Relaxed surfaces of PtAg (R-3m)

Miller indices refer to the conventional cell with roughly a = 2.8 Å, c = 14.2 Å. A slab's termination, or an adsorbate's site, needn't be the most stable one. Unless it was free, the lattice is the bulk crystal's, which may come from another functional.

A (0001) slab (2 Ag and 2 Pt atoms), relaxed in RPBE with the first 2 atoms held:
4
Lattice="2.8393 0 0 -1.4197 2.4589 0 0 0 21.6469" pbc="T T F"
Ag 0 0 5.936
Pt 1.42 0.82 8.366
Ag 0 1.639 10.793
Pt 0 0 13.185

A (0001) slab with O added as an adsorbate (8 Ag, 1 O and 8 Pt atoms), relaxed in RPBE with the first 8 atoms held:
17
Lattice="5.6786 0 0 -2.8393 4.9178 0 0 0 21.6469" pbc="T T F"
Ag 0 0 5.936
Ag 2.839 0 5.936
Ag -1.42 2.459 5.936
Ag 1.42 2.459 5.936
Pt 1.42 0.82 8.366
Pt 4.259 0.82 8.366
Pt 0 3.279 8.366
Pt 2.839 3.279 8.366
Ag 0.001 1.639 10.802
Ag 2.838 1.639 10.802
Ag -1.42 4.099 10.802
Ag 1.42 4.098 10.766
Pt -1.42 2.459 13.181
Pt 1.42 2.59 13.25
Pt 0.113 4.852 13.25
Pt 2.726 4.852 13.25
O 1.42 0.82 14.234

A (0001) slab with O added as an adsorbate (8 Ag, 1 O and 8 Pt atoms), relaxed in RPBE with the first 8 atoms held:
17
Lattice="5.6786 0 0 -2.8393 4.9178 0 0 0 21.6469" pbc="T T F"
Ag 0 0 5.936
Ag 2.839 0 5.936
Ag -1.42 2.459 5.936
Ag 1.42 2.459 5.936
Pt 1.42 0.82 8.366
Pt 4.259 0.82 8.366
Pt 0 3.279 8.366
Pt 2.839 3.279 8.366
Ag 0 1.639 10.83
Ag 2.839 1.64 10.781
Ag -1.421 4.098 10.781
Ag 1.421 4.098 10.781
Pt 2.839 0 13.188
Pt 1.535 2.526 13.276
Pt 4.143 2.526 13.276
Pt 2.839 4.784 13.276
O 0 1.639 14.254

A (0001) slab with OH added as an adsorbate (8 Ag, 1 H, 1 O and 8 Pt atoms), relaxed in RPBE with the first 8 atoms held:
18
Lattice="5.6786 0 0 -2.8393 4.9178 0 0 0 21.6469" pbc="T T F"
Pt 0 0 5.973
Pt 2.839 0 5.973
Pt -1.42 2.459 5.973
Pt 1.42 2.459 5.973
Ag 0 1.639 8.366
Ag 2.839 1.639 8.366
Ag -1.42 4.098 8.366
Ag 1.42 4.098 8.366
Pt 1.42 0.807 10.783
Pt 4.259 0.82 10.849
Pt -0.011 3.285 10.783
Pt 2.85 3.285 10.783
Ag 1.42 2.459 13.106
Ag 2.869 0.017 13.237
Ag 5.649 0.017 13.237
Ag 4.259 2.425 13.237
O -1.419 4.098 14.851
H -1.416 4.099 15.822

A (0001) slab with OH added as an adsorbate (8 Ag, 1 H, 1 O and 8 Pt atoms), relaxed in RPBE with the first 8 atoms held:
18
Lattice="5.6786 0 0 -2.8393 4.9178 0 0 0 21.6469" pbc="T T F"
Pt 0 0 5.973
Pt 2.839 0 5.973
Pt -1.42 2.459 5.973
Pt 1.42 2.459 5.973
Ag 0 1.639 8.366
Ag 2.839 1.639 8.366
Ag -1.42 4.098 8.366
Ag 1.42 4.098 8.366
Pt 1.414 0.823 10.802
Pt 4.264 0.822 10.802
Pt 0 3.272 10.802
Pt 2.84 3.278 10.786
Ag 0 0.028 13.223
Ag -1.394 2.444 13.223
Ag 1.396 2.444 13.224
Ag 0 4.917 13.159
O 2.838 3.279 14.864
H 2.829 3.28 15.835

A (0001) slab with OH added as an adsorbate (8 Ag, 1 H, 1 O and 8 Pt atoms), relaxed in RPBE with the first 8 atoms held:
18
Lattice="5.6786 0 0 -2.8393 4.9178 0 0 0 21.6469" pbc="T T F"
Ag 0 0 5.936
Ag 2.839 0 5.936
Ag -1.42 2.459 5.936
Ag 1.42 2.459 5.936
Pt 1.42 0.82 8.366
Pt 4.259 0.82 8.366
Pt 0 3.279 8.366
Pt 2.839 3.279 8.366
Ag 0 1.624 10.8
Ag 2.839 1.633 10.769
Ag -1.431 4.098 10.802
Ag 1.431 4.098 10.802
Pt 1.425 2.442 13.162
Pt 4.253 2.442 13.162
Pt 0 4.903 13.157
Pt 2.839 4.898 13.34
O 2.839 4.854 15.34
H 0 0.864 15.642
